Relaxed point defects in Pr3NbO4Cl6 (P63/m)

Each is one defect in a periodic cell, named by the atoms that it adds and removes. Nearby atoms may have rearranged, and its site needn't be the most stable one. Unless it was free, the lattice is the bulk crystal's, which may come from another functional.

One O vacancy (Cl36Nb6O23Pr18, charge +2), loosely relaxed in r2SCAN:
83
Lattice="0 0 11.9356 12.83 0 0 6.415 11.1111 0" pbc="T T T"
Nb 12.914 7.359 0.872
Cl 9.027 9.876 0.947
Cl 7.593 0.752 1.023
Pr 4.357 1.201 1.016
Cl 12.715 2.607 0.989
Pr 9.394 3.187 1.013
O 6.869 3.74 0.999
Cl 3.38 4.083 1.013
O 13.616 5.63 1.031
Cl 8.644 6.344 0.955
Pr 5.277 6.819 0.99
O 14.076 8.822 1.041
Cl 17.064 9.566 0.999
O 11.621 7.54 2.125
O 5.748 5.484 2.838
Cl 10.395 1.14 2.945
Cl 2.289 1.519 2.985
O 5.304 2.261 2.966
Nb 6.489 3.73 2.96
Pr 13.935 4.214 2.973
Cl 11.007 4.72 3
Cl 15.9 6.986 2.977
Cl 6.597 8.381 3.039
Pr 15.027 9.926 3
Cl 11.607 10.353 3.044
Pr 9.56 8.099 3.091
O 8.344 3.387 3.168
O 13.841 8.779 4.72
O 13.435 5.688 4.836
Cl 7.638 0.752 5.022
Pr 4.377 1.242 4.966
Pr 9.764 3.028 5.009
O 6.327 4.005 4.969
Cl 3.28 4.129 4.95
Cl 8.363 6.21 4.952
Pr 5.36 6.487 4.963
O 10.907 7.71 5.012
Cl 8.82 10.063 5.026
Cl 12.725 2.661 5.085
Cl 16.849 9.478 5.084
Nb 12.738 7.378 5.237
O 5.379 2.221 6.833
Nb 6.506 3.74 6.926
Cl 11.033 4.971 6.941
Cl 15.898 6.885 6.93
Pr 9.428 8.057 6.931
Cl 6.54 8.357 6.9
Cl 10.393 1.093 6.994
O 8.379 3.462 6.963
Pr 13.977 4.398 6.995
Pr 14.711 9.685 6.984
Cl 11.641 10.309 6.98
Cl 2.416 1.676 7.054
O 5.747 5.479 7.094
O 13.046 7.552 7.075
O 10.872 7.69 8.761
Cl 7.675 0.749 8.92
Cl 12.695 2.682 8.898
Pr 9.747 3.072 8.924
Cl 8.292 6.188 8.949
Cl 16.902 9.49 8.899
Cl 8.775 9.966 8.89
Pr 4.632 1.506 8.965
O 6.266 3.515 8.956
Cl 3.309 4.23 9.01
Pr 5.264 6.77 8.976
O 13.455 5.684 9.1
Nb 12.714 7.4 9.111
O 13.926 8.831 9.196
Pr 9.599 8.083 10.739
O 8.367 3.452 10.783
Cl 2.378 1.54 10.871
Nb 6.5 3.759 10.923
Cl 6.633 8.421 10.933
Cl 11.614 10.392 10.858
Cl 10.373 1.16 10.993
Pr 13.969 4.179 10.987
Cl 11.013 4.751 10.974
O 5.745 5.507 10.972
Cl 15.82 7.006 11.006
Pr 15.019 9.965 10.986
O 5.335 2.283 11.119
O 12.131 7.495 11.062

One Cl vacancy (Cl35Nb6O24Pr18, charge +1), loosely relaxed in r2SCAN:
83
Lattice="0 0 11.9356 12.83 0 0 6.415 11.1111 0" pbc="T T T"
Cl 7.518 0.707 0.995
Pr 4.266 1.241 0.992
Pr 9.193 3.151 0.991
O 6.694 3.649 0.99
Cl 3.427 4.238 0.992
O 13.491 5.476 0.989
Cl 8.35 6.229 0.992
Pr 5.322 6.756 0.99
Nb 12.809 7.304 1.035
O 10.961 7.718 0.996
O 13.984 8.788 0.996
Cl 16.993 9.485 0.988
Cl 8.864 10.025 0.988
Cl 10.336 1.165 2.849
Cl 10.976 4.664 2.813
Cl 2.15 1.745 2.89
O 5.196 2.22 2.928
O 5.74 5.496 2.946
Nb 6.383 3.71 3.004
Cl 15.951 6.989 3.02
O 12.892 7.116 2.996
Pr 9.604 8.049 2.974
Cl 6.666 8.41 2.991
Pr 14.923 9.864 2.972
Cl 11.637 10.283 2.983
O 8.252 3.414 3.135
Pr 13.971 4.62 3.087
Cl 12.606 2.717 4.939
Cl 8.379 6.18 4.944
O 10.924 7.702 4.894
O 13.992 8.885 4.917
Cl 7.63 0.79 4.962
Pr 4.349 1.303 4.956
Pr 9.664 3.069 4.972
O 6.27 3.708 4.973
Cl 3.315 4.157 5.01
Pr 5.387 6.716 4.987
Nb 12.799 7.417 5.025
Cl 16.988 9.527 4.956
Cl 8.918 10.027 4.959
O 13.531 5.656 5.128
Cl 10.365 1.093 6.961
Cl 2.256 1.565 6.963
O 5.233 2.198 6.952
O 8.298 3.393 6.958
Nb 6.429 3.696 6.959
Pr 13.929 4.242 6.962
Cl 10.926 4.899 6.957
O 5.785 5.498 6.965
Cl 15.966 7.018 6.957
O 12.686 7.56 6.969
Pr 9.74 8.009 6.961
Cl 6.719 8.391 6.958
Pr 14.877 9.819 6.96
Cl 11.638 10.362 6.956
O 13.53 5.66 8.795
Pr 9.662 3.072 8.945
O 6.266 3.681 8.944
Cl 3.316 4.16 8.908
Pr 5.382 6.73 8.931
Cl 7.629 0.789 8.955
Pr 4.364 1.311 8.96
Cl 12.602 2.716 8.983
Cl 8.377 6.177 8.974
Nb 12.802 7.414 8.984
O 10.923 7.7 9.02
O 13.991 8.888 8.998
Cl 16.987 9.529 8.967
Cl 8.926 10.025 8.963
O 8.252 3.417 10.783
Pr 13.977 4.611 10.835
Nb 6.382 3.71 10.913
Cl 15.947 6.989 10.9
O 12.887 7.13 10.94
Pr 9.612 8.044 10.946
Cl 6.67 8.41 10.928
Cl 11.644 10.282 10.934
Cl 2.151 1.747 11.027
O 5.197 2.218 10.997
O 5.739 5.496 10.965
Pr 14.912 9.863 10.952
Cl 10.331 1.167 11.069
Cl 10.975 4.67 11.101

One Pr vacancy (Cl36Nb6O24Pr17, charge -3), loosely relaxed in r2SCAN:
83
Lattice="0 0 11.9356 12.83 0 0 6.415 11.1111 0" pbc="T T T"
Cl 7.689 0.777 0.997
Cl 12.552 2.733 0.995
Pr 9.588 3.073 0.994
O 6.455 3.822 0.978
Cl 3.302 4.209 0.995
O 13.502 5.61 0.993
Cl 8.364 6.188 0.994
Pr 5.291 6.573 0.992
Nb 12.837 7.391 0.996
O 10.964 7.676 0.996
O 14.017 8.887 0.993
Cl 16.962 9.476 0.996
Cl 8.884 9.87 0.994
O 8.319 3.342 2.95
Nb 6.41 3.66 2.921
Cl 10.355 1.108 3.032
Pr 13.96 4.353 2.975
Cl 10.9 4.945 2.969
O 5.649 5.432 3.01
Cl 15.911 6.988 3.008
O 12.864 7.407 2.984
Pr 9.679 8.059 2.954
Cl 6.64 8.303 2.965
Pr 14.849 9.863 2.98
Cl 2.155 1.713 3.134
Cl 11.7 10.25 3.122
O 5.304 2.246 3.192
Pr 4.233 1.201 4.905
O 13.532 5.647 4.941
Cl 8.369 6.24 4.938
Cl 7.623 0.785 5.017
Cl 12.481 2.832 5.032
Pr 9.49 3.152 4.958
O 6.618 3.854 4.995
Cl 3.338 4.198 5.038
Pr 5.34 6.641 4.968
Nb 12.832 7.424 4.967
O 10.952 7.701 4.982
O 14.042 8.893 5.018
Cl 17.017 9.485 4.953
Cl 8.846 9.95 4.988
Nb 6.425 3.683 6.928
Cl 10.346 1.124 6.962
Cl 2.188 1.661 6.959
O 5.225 2.219 6.963
O 8.328 3.346 6.959
Pr 13.879 4.487 6.962
Cl 10.828 5.01 6.962
O 5.691 5.463 6.964
Cl 15.939 7.008 6.962
O 12.847 7.318 6.962
Pr 9.679 7.968 6.961
Cl 6.679 8.33 6.959
Pr 14.985 9.877 6.962
Cl 11.605 10.293 6.961
Cl 7.623 0.784 8.908
Cl 12.48 2.833 8.89
O 6.638 3.861 8.92
Cl 3.338 4.198 8.887
O 10.952 7.703 8.94
O 14.043 8.893 8.907
Cl 8.844 9.948 8.935
Pr 4.227 1.198 9.013
Pr 9.485 3.154 8.964
O 13.532 5.647 8.983
Cl 8.37 6.248 8.989
Pr 5.34 6.647 8.955
Nb 12.832 7.425 8.96
Cl 17.018 9.486 8.971
O 5.298 2.244 10.725
Cl 2.151 1.713 10.789
Cl 11.7 10.25 10.801
Cl 10.357 1.107 10.892
Nb 6.414 3.663 10.919
Pr 13.959 4.352 10.948
O 5.642 5.436 10.911
Cl 15.908 6.991 10.916
O 12.858 7.407 10.941
Pr 14.851 9.866 10.945
O 8.323 3.334 10.977
Cl 10.899 4.944 10.955
Pr 9.684 8.061 10.97
Cl 6.639 8.306 10.962

One Pr vacancy (Cl36Nb6O24Pr17, charge -2, atomic moments summing to 0.8 μB), loosely relaxed in r2SCAN:
83
Lattice="0 0 11.9356 12.83 0 0 6.415 11.1111 0" pbc="T T T"
Cl 12.628 2.773 0.932
Cl 3.224 4.165 0.904
O 13.967 8.903 0.866
Cl 8.866 9.962 0.937
Cl 7.714 0.79 1.041
Pr 9.679 3.034 1.014
O 6.271 3.997 0.964
Cl 8.374 6.19 0.998
Pr 5.337 6.456 0.971
O 10.936 7.692 1.001
Cl 16.904 9.528 1.036
O 13.467 5.651 1.145
Nb 12.801 7.431 1.109
O 8.314 3.384 2.936
Nb 6.416 3.681 2.889
Pr 9.561 8.129 2.945
Cl 10.429 1.159 3.035
Pr 13.992 4.284 2.999
Cl 10.965 4.927 2.984
O 5.672 5.458 3.043
Cl 15.948 6.94 2.99
O 13.023 7.621 3.006
Cl 6.623 8.314 2.958
Pr 14.721 9.722 2.981
Cl 2.196 1.664 3.104
O 5.333 2.246 3.128
Cl 11.66 10.281 3.06
O 10.949 7.65 4.828
Pr 4.289 1.197 4.859
Pr 9.59 3.136 4.938
Cl 16.966 9.51 4.929
Cl 7.667 0.794 4.976
O 6.468 3.886 4.982
Cl 3.354 4.172 5.021
O 13.536 5.653 4.977
Cl 8.407 6.203 4.99
Pr 5.356 6.641 4.994
Cl 8.887 9.924 5.046
Cl 12.563 2.767 5.053
Nb 12.816 7.41 5.066
O 14.016 8.883 5.121
Cl 2.263 1.609 6.941
O 8.298 3.392 6.851
Nb 6.404 3.701 6.881
Pr 14.003 4.369 6.945
Cl 15.882 7.008 6.944
Cl 6.655 8.348 6.926
Cl 11.667 10.314 6.918
O 5.241 2.204 6.959
O 5.675 5.463 7.047
O 12.505 7.412 6.975
Pr 9.89 7.903 6.954
Pr 15.01 9.928 6.965
Cl 10.358 1.219 7.071
Cl 10.934 4.807 7.102
O 13.534 5.678 8.823
Cl 7.557 0.756 8.912
Pr 4.34 1.146 8.939
O 6.772 3.689 8.934
Cl 3.344 4.194 8.922
Cl 8.34 6.259 8.942
Pr 5.297 6.791 8.932
O 14.042 8.862 8.91
Cl 8.897 9.932 8.883
Pr 9.208 3.214 8.987
Cl 17.032 9.543 8.961
Cl 12.871 2.662 9.115
Nb 12.816 7.429 9.057
O 10.932 7.677 9.065
Cl 1.958 1.679 10.642
O 5.189 2.233 10.745
Cl 10.347 1.173 10.821
O 5.652 5.441 10.784
Cl 11.75 10.165 10.786
Nb 6.341 3.65 10.91
Cl 10.86 4.849 10.878
Cl 15.941 7.04 10.93
Pr 14.916 9.948 10.949
Pr 13.903 4.7 10.984
O 12.933 7.115 10.963
Pr 9.584 8.078 10.98
Cl 6.614 8.335 10.995
O 8.224 3.317 11.122

One interstitial Cl atom (Cl37Nb6O24Pr18, charge +1), loosely relaxed in r2SCAN:
85
Lattice="0 0 11.9356 12.83 0 0 6.415 11.1111 0" pbc="T T T"
Cl 12.827 0.702 0.996
Cl 7.495 0.756 0.995
Pr 4.351 1.238 0.995
Cl 12.533 2.661 0.995
Pr 9.2 3.232 0.994
O 6.674 3.713 0.994
Cl 3.412 4.24 0.996
O 13.464 5.483 0.995
Cl 8.314 6.255 0.994
Pr 5.297 6.773 0.995
Nb 12.807 7.319 1.005
O 10.964 7.708 0.995
O 13.955 8.825 0.995
Cl 16.915 9.49 0.995
Cl 8.956 10.01 0.996
Cl 10.188 1.2 2.912
O 5.247 2.232 2.926
Cl 10.901 4.849 2.895
Cl 2.304 1.74 3.003
Nb 6.377 3.761 3.003
O 5.714 5.541 2.971
Cl 15.945 7.015 3.026
O 12.951 7.165 2.996
Pr 9.597 8.017 2.985
Cl 6.661 8.453 2.966
Pr 14.837 9.864 2.986
Cl 11.683 10.275 2.998
O 8.248 3.497 3.123
Pr 13.99 4.626 3.09
O 10.941 7.686 4.85
Cl 12.587 2.734 4.869
Cl 16.979 9.589 4.919
Cl 7.6 0.826 4.988
Pr 4.41 1.316 4.966
Pr 9.62 3.142 4.983
O 6.285 3.705 4.976
Cl 3.325 4.195 5.031
Cl 8.345 6.223 4.995
Pr 5.362 6.797 5.001
Nb 12.813 7.414 5
O 13.988 8.898 4.992
Cl 8.967 9.998 4.977
O 13.544 5.662 5.15
Cl 10.376 1.154 6.962
Cl 2.269 1.561 6.963
O 5.23 2.241 6.96
O 8.284 3.443 6.964
Nb 6.411 3.747 6.955
Pr 13.921 4.204 6.964
Cl 10.933 4.886 6.962
O 5.749 5.536 6.965
Cl 15.95 7.092 6.962
O 12.511 7.521 6.965
Pr 9.858 8 6.964
Cl 6.669 8.446 6.961
Pr 14.937 9.909 6.962
Cl 11.68 10.383 6.964
O 13.543 5.663 8.776
Cl 7.602 0.825 8.937
Pr 9.623 3.141 8.943
O 6.28 3.694 8.946
Cl 3.324 4.196 8.894
Cl 8.344 6.223 8.932
Pr 5.361 6.802 8.924
Nb 12.814 7.413 8.946
O 13.988 8.899 8.933
Cl 8.967 9.998 8.948
Pr 4.414 1.323 8.959
Cl 16.979 9.59 9.006
Cl 12.588 2.733 9.055
O 10.94 7.685 9.075
O 8.249 3.497 10.801
Pr 13.989 4.624 10.836
Cl 2.306 1.74 10.923
Nb 6.377 3.762 10.908
Cl 15.946 7.015 10.9
O 12.952 7.166 10.933
Pr 9.598 8.019 10.941
Pr 14.837 9.865 10.941
Cl 11.683 10.276 10.927
Cl 10.189 1.199 11.014
O 5.247 2.233 11.004
Cl 10.902 4.849 11.03
O 5.715 5.541 10.953
Cl 6.661 8.454 10.961

One interstitial Pr atom (Cl36Nb6O24Pr19, charge +3), relaxed in r2SCAN:
85
Lattice="0 0 11.9356 12.83 0 0 6.415 11.1111 0" pbc="T T T"
Pr 12.788 0.029 0.995
Cl 7.588 0.809 0.996
Pr 4.443 1.338 0.996
Cl 12.487 2.851 0.995
Pr 9.448 3.203 0.996
O 6.377 3.721 0.996
Cl 3.289 4.137 0.995
O 13.485 5.641 0.995
Cl 8.317 6.174 0.995
Pr 5.326 6.549 0.995
Nb 12.81 7.421 0.996
O 10.932 7.726 0.996
O 14.017 8.894 0.995
Cl 16.95 9.405 0.996
Cl 8.991 9.998 0.996
Cl 10.497 1.043 2.798
Cl 2.048 1.514 2.807
Cl 6.661 8.55 2.811
O 5.15 2.252 3.022
O 8.284 3.353 3.007
Nb 6.401 3.698 3.022
Pr 13.908 4.524 3.026
Cl 10.859 4.975 2.99
O 5.765 5.5 3.036
Cl 15.93 6.943 2.994
O 12.856 7.426 2.994
Pr 9.715 7.929 3.016
Pr 14.781 9.798 3.026
Cl 11.657 10.333 2.991
Cl 7.682 0.81 4.938
Cl 12.539 2.763 4.907
Cl 3.259 4.062 4.949
Cl 17 9.516 4.908
Cl 8.898 9.978 4.921
Pr 4.276 1.241 5.003
Pr 9.577 3.132 5.003
O 6.421 3.684 4.982
O 13.519 5.655 5.022
Cl 8.276 6.244 4.952
Pr 5.318 6.774 5.005
Nb 12.811 7.423 5.008
O 10.925 7.697 4.98
O 13.999 8.912 5.032
Cl 10.38 1.156 6.963
Cl 2.174 1.558 6.963
O 5.197 2.212 6.963
O 8.292 3.428 6.964
Nb 6.396 3.702 6.963
Pr 13.879 4.325 6.963
Cl 10.874 4.937 6.963
O 5.693 5.478 6.964
Cl 15.932 6.99 6.963
O 12.751 7.421 6.963
Pr 9.647 8.02 6.963
Cl 6.65 8.422 6.963
Pr 14.979 9.902 6.963
Cl 11.622 10.342 6.963
Pr 4.277 1.242 8.923
Pr 9.578 3.132 8.924
O 6.418 3.682 8.945
O 13.519 5.655 8.904
Pr 5.319 6.774 8.921
Nb 12.811 7.423 8.921
O 10.925 7.697 8.945
O 13.999 8.912 8.895
Cl 7.682 0.81 8.988
Cl 12.539 2.763 9.019
Cl 3.258 4.062 8.977
Cl 8.276 6.244 8.975
Cl 17 9.516 9.018
Cl 8.899 9.978 9.006
O 5.15 2.252 10.906
O 8.284 3.353 10.92
Nb 6.401 3.699 10.903
Pr 13.908 4.524 10.9
Cl 10.859 4.975 10.936
O 5.765 5.5 10.891
Cl 15.93 6.943 10.932
O 12.853 7.425 10.932
Pr 9.717 7.929 10.91
Pr 14.781 9.8 10.901
Cl 11.657 10.333 10.936
Cl 10.497 1.043 11.127
Cl 2.048 1.513 11.119
Cl 6.661 8.55 11.116

O in place of one Cl atom (Cl35Nb6O25Pr18, charge -1), loosely relaxed in r2SCAN:
84
Lattice="0 0 11.9356 12.83 0 0 6.415 11.1111 0" pbc="T T T"
Cl 7.682 0.786 0.986
Pr 4.05 1.935 0.992
Cl 12.557 2.621 0.995
Pr 9.676 3.032 0.988
O 6.019 3.583 0.99
O 2.724 3.747 0.994
O 13.503 5.636 0.989
Cl 8.316 6.212 0.993
Pr 5.405 6.881 0.993
O 10.975 7.655 0.965
O 14.066 8.894 1.017
Cl 16.997 9.561 0.985
Cl 8.942 9.929 1.003
Nb 12.856 7.405 1.062
Pr 14.121 4.243 2.849
O 8.253 3.398 2.857
Cl 10.904 4.932 2.934
O 5.742 5.507 2.924
Cl 15.971 6.931 2.907
Nb 6.385 3.715 2.974
O 12.842 7.576 2.992
Pr 9.774 8.003 2.974
Cl 6.712 8.402 3.034
Pr 14.823 9.826 3
Cl 11.663 10.356 3.01
Cl 10.333 1.135 3.074
Cl 2.142 1.467 3.141
O 5.128 2.3 3.121
O 13.61 5.665 4.805
Pr 9.514 3.183 4.931
Cl 8.364 6.183 4.92
Cl 17.023 9.477 4.931
Cl 7.585 0.825 4.973
Pr 4.313 1.158 4.999
Cl 12.54 2.862 5.023
O 6.518 3.806 4.961
Cl 3.347 4.136 5.024
Pr 5.343 6.668 4.96
Nb 12.883 7.385 5.025
O 10.992 7.644 5.005
Cl 8.939 9.891 5.022
O 14.055 8.891 5.066
Cl 10.332 1.184 6.957
Cl 2.26 1.57 6.958
O 5.275 2.185 6.957
O 8.302 3.4 6.959
Nb 6.424 3.691 6.954
Pr 13.848 4.63 6.965
Cl 10.812 4.963 6.963
O 5.721 5.465 6.961
Cl 15.988 6.998 6.954
O 12.925 7.081 6.971
Pr 9.695 7.894 6.965
Cl 6.683 8.317 6.959
Pr 15.012 9.931 6.959
Cl 11.703 10.225 6.956
O 14.049 8.883 8.825
Pr 4.319 1.162 8.918
Cl 12.546 2.853 8.893
Cl 3.348 4.135 8.895
O 10.991 7.638 8.938
Cl 8.933 9.901 8.887
Cl 7.584 0.815 8.951
Pr 9.516 3.174 8.989
O 6.517 3.798 8.955
Cl 8.355 6.183 8.998
Pr 5.338 6.673 8.957
Nb 12.88 7.39 9.036
Cl 17.009 9.471 8.996
O 13.607 5.655 9.115
Cl 10.334 1.14 10.844
Cl 2.146 1.465 10.78
O 5.126 2.301 10.8
Nb 6.385 3.717 10.933
Pr 9.717 8.018 10.946
Cl 6.707 8.415 10.886
Pr 14.779 9.777 10.926
Cl 11.649 10.352 10.904
Cl 10.908 4.934 10.976
O 5.749 5.51 10.992
Cl 15.981 6.918 11.014
O 12.933 7.623 10.958
O 8.254 3.403 11.061
Pr 14.12 4.238 11.075

O in place of one Pr atom (Cl36Nb6O25Pr17, charge +1), loosely relaxed in r2SCAN:
84
Lattice="0 0 11.9356 12.83 0 0 6.415 11.1111 0" pbc="T T T"
O 5.748 1.385 0.517
Cl 7.473 0.967 0.699
O 13.49 5.723 0.811
O 6.232 4.017 0.935
Pr 9.719 3.353 1.025
Cl 8.395 6.195 1.019
Pr 5.351 6.572 1.003
O 10.918 7.702 0.966
Cl 16.827 9.542 0.979
Cl 8.892 10.016 1.035
Cl 12.636 2.844 1.063
Cl 3.273 4.236 1.067
Nb 12.775 7.471 1.052
O 13.901 9.003 1.096
O 8.15 3.415 2.833
Nb 6.264 3.697 2.869
Pr 13.944 4.81 2.889
Pr 9.559 8.138 2.936
Cl 10.105 1.222 2.964
Cl 2.106 1.679 3.026
Cl 15.954 7.045 3.01
O 12.944 7.12 2.979
Cl 6.595 8.344 2.954
O 5.641 5.47 3.119
Pr 14.853 9.819 3.056
Cl 11.775 10.21 3.059
O 5.158 2.269 3.187
Cl 10.94 4.74 3.231
Cl 13.225 1.575 4.056
O 10.919 7.702 4.842
Cl 17.009 9.549 4.938
Cl 7.513 0.751 5.024
Pr 4.396 1.084 4.996
Pr 9.083 3.25 5.006
Cl 3.298 4.183 4.985
Cl 8.33 6.246 5
Pr 5.312 6.744 5.04
O 13.998 8.79 5.046
Cl 8.898 10 5.001
O 6.651 3.717 5.063
O 13.452 5.542 5.081
Nb 12.761 7.35 5.073
Cl 10.405 1.288 6.707
Cl 10.932 4.701 6.838
Cl 2.222 1.662 6.921
O 5.185 2.167 6.909
Cl 6.65 8.433 6.907
Pr 15.003 9.911 6.937
Nb 6.331 3.682 6.976
Pr 13.992 4.386 7.044
Cl 15.897 7.025 6.958
O 12.474 7.324 6.972
Pr 9.832 7.946 6.984
Cl 11.684 10.292 7.03
O 5.678 5.459 7.082
O 8.184 3.426 7.248
O 14.021 8.797 8.736
Cl 8.872 9.978 8.844
Cl 12.619 2.66 8.948
Cl 3.315 4.224 8.922
Cl 8.298 6.246 8.926
Pr 5.339 6.963 8.924
Cl 7.792 0.751 8.965
Pr 4.388 1.299 9.029
Pr 9.76 3.046 8.973
O 13.498 5.633 8.963
Nb 12.779 7.389 9.039
Cl 16.983 9.657 8.99
O 6.06 3.306 9.11
O 10.896 7.627 9.075
Cl 11.694 10.226 10.667
O 5.827 5.594 10.778
Cl 2.382 1.712 10.88
O 8.354 3.614 10.908
Nb 6.509 3.849 10.892
Pr 14.014 4.286 10.931
Cl 11.008 4.964 10.882
Cl 15.998 6.958 10.917
O 13.06 7.635 10.939
Pr 9.522 8.183 10.95
Pr 14.712 9.596 10.872
Cl 6.604 8.456 11.042
Cl 10.285 1.248 11.161
O 5.574 2.004 11.2

O in place of one Pr atom (Cl36Nb6O25Pr17, charge -1), loosely relaxed in r2SCAN:
84
Lattice="0 0 11.9356 12.83 0 0 6.415 11.1111 0" pbc="T T T"
Cl 7.721 0.831 0.995
O 3.142 1.434 1.048
Cl 12.541 2.945 0.98
Pr 9.644 3.097 0.99
O 6.251 4.039 0.98
Cl 3.202 4.368 0.985
O 13.486 5.715 0.994
Cl 8.405 6.129 0.994
Pr 5.365 6.46 0.988
Nb 12.823 7.475 1.018
O 10.952 7.669 0.993
O 14.037 8.921 0.994
Cl 17.022 9.56 0.996
Cl 8.797 9.704 1.005
Cl 2.158 1.558 2.465
O 8.23 3.351 2.84
Nb 6.34 3.672 2.914
Pr 13.904 4.716 3.023
Cl 15.953 7.053 3.006
O 12.852 7.193 3.007
Pr 9.691 7.964 2.984
Cl 6.655 8.29 2.965
Pr 14.964 9.955 2.952
Cl 10.367 1.179 3.075
O 5.211 2.236 3.091
Cl 10.86 4.897 3.124
O 5.644 5.447 3.132
Cl 11.73 10.168 3.074
Cl 13.039 2.588 4.676
Pr 4.457 1.162 4.937
Pr 9.3 3.172 4.937
Cl 3.327 4.056 4.949
O 14.069 8.874 4.853
Cl 8.899 10.043 4.871
Cl 7.563 0.74 5.034
O 6.663 3.679 4.979
Cl 8.346 6.245 5.038
Pr 5.315 6.793 4.985
Nb 12.841 7.433 5.018
Cl 17.005 9.551 5.031
O 10.954 7.694 5.065
O 13.525 5.664 5.168
Nb 6.41 3.726 6.933
Cl 11.053 4.686 6.949
Cl 10.308 1.28 6.952
Cl 2.351 1.477 6.97
O 5.264 2.203 6.957
O 8.306 3.508 6.965
Pr 13.973 4.141 6.964
O 5.695 5.487 6.964
Cl 15.964 6.943 6.965
O 13.01 7.731 6.966
Pr 9.6 8.09 6.964
Cl 6.703 8.468 6.96
Pr 14.818 9.677 6.961
Cl 11.603 10.3 6.962
O 13.525 5.673 8.752
Cl 7.571 0.741 8.886
O 6.655 3.67 8.933
Cl 8.345 6.248 8.887
Pr 5.32 6.803 8.936
O 10.953 7.699 8.863
Cl 17.007 9.556 8.887
Pr 4.477 1.167 8.984
Pr 9.322 3.168 8.979
Cl 3.31 4.038 8.996
Nb 12.839 7.436 8.95
O 14.07 8.879 9.068
Cl 8.903 10.057 9.065
Cl 12.979 2.62 9.221
Cl 10.368 1.173 10.849
O 5.217 2.231 10.843
Cl 10.85 4.913 10.799
O 5.646 5.456 10.784
Cl 11.734 10.167 10.847
Nb 6.349 3.672 10.941
Pr 13.89 4.718 10.898
Cl 15.954 7.059 10.912
O 12.855 7.192 10.927
Pr 9.686 7.972 10.946
Cl 6.659 8.301 10.961
Pr 14.965 9.953 10.973
O 8.236 3.349 11.073
Cl 2.206 1.492 11.563

O in place of one Pr atom (Cl36Nb6O25Pr17, charge -3), loosely relaxed in r2SCAN:
84
Lattice="0 0 11.9356 12.83 0 0 6.415 11.1111 0" pbc="T T T"
O 14.027 8.906 0.895
Cl 8.873 9.836 0.923
Cl 7.783 0.768 1.029
Cl 12.585 2.727 0.97
Pr 9.651 3.091 1.04
O 13.499 5.638 1.032
Cl 8.433 6.207 1.024
Cl 16.947 9.517 1.031
O 6.428 4.091 1.091
Cl 3.275 4.201 1.061
Pr 5.362 6.445 1.069
Nb 12.857 7.417 1.095
O 10.987 7.689 1.058
O 8.333 3.357 2.905
Cl 6.635 8.329 2.932
Nb 6.428 3.689 3.022
Pr 13.95 4.263 2.986
Cl 10.936 4.971 2.99
Cl 15.95 7 3.003
O 13.008 7.643 3.004
Pr 9.635 8.084 2.957
Pr 14.764 9.765 2.978
Cl 10.389 1.198 3.092
Cl 2.125 1.627 3.1
Cl 11.645 10.3 3.085
O 5.284 2.285 3.185
O 5.655 5.437 3.215
O 13.546 5.699 4.831
Pr 4.202 1.196 4.863
Cl 8.332 6.246 4.92
Cl 17.033 9.556 4.931
Cl 7.637 0.726 5.021
Pr 9.343 3.167 5.001
O 6.835 3.654 5.041
Pr 5.284 6.822 4.997
O 10.963 7.701 4.966
Cl 8.797 9.909 4.997
Cl 12.509 2.895 5.074
Cl 3.28 4.158 5.054
Nb 12.845 7.447 5.058
O 14.062 8.904 5.128
O 5.687 5.403 6.812
Cl 2.09 1.555 6.852
Pr 13.809 4.653 6.946
Cl 10.777 4.995 6.943
Pr 9.633 7.912 6.936
Cl 11.556 10.229 6.913
Cl 10.406 1.181 6.952
O 5.183 2.168 6.96
Nb 6.396 3.632 7.004
Cl 15.975 7.03 7.006
O 12.896 7.138 6.969
Cl 6.655 8.286 7.027
Pr 15.087 9.935 7
O 8.294 3.316 7.126
Pr 3.979 1.027 8.817
Cl 3.255 4.139 8.814
Cl 7.734 0.79 8.922
Cl 12.537 2.876 8.887
O 6.404 4.008 8.941
Pr 5.397 6.413 8.944
O 10.955 7.688 8.866
O 14.055 8.896 8.883
Cl 8.727 9.834 8.944
Pr 9.595 3.149 9.009
Cl 8.409 6.173 9.004
Cl 17.064 9.518 9
O 13.537 5.683 9.052
Nb 12.833 7.454 9.058
O 5.379 2.092 10.31
Cl 11.644 10.24 10.682
Cl 2.19 1.708 10.805
Cl 10.416 1.156 10.919
Cl 15.913 6.962 10.914
Pr 14.957 9.898 10.931
O 8.266 3.387 11.005
Nb 6.378 3.625 11.036
Pr 13.996 4.378 10.97
Cl 10.918 4.942 10.981
O 5.557 5.342 10.973
O 12.749 7.427 10.962
Pr 9.765 8.002 10.975
Cl 6.611 8.155 10.965
O 5.318 2.134 11.772
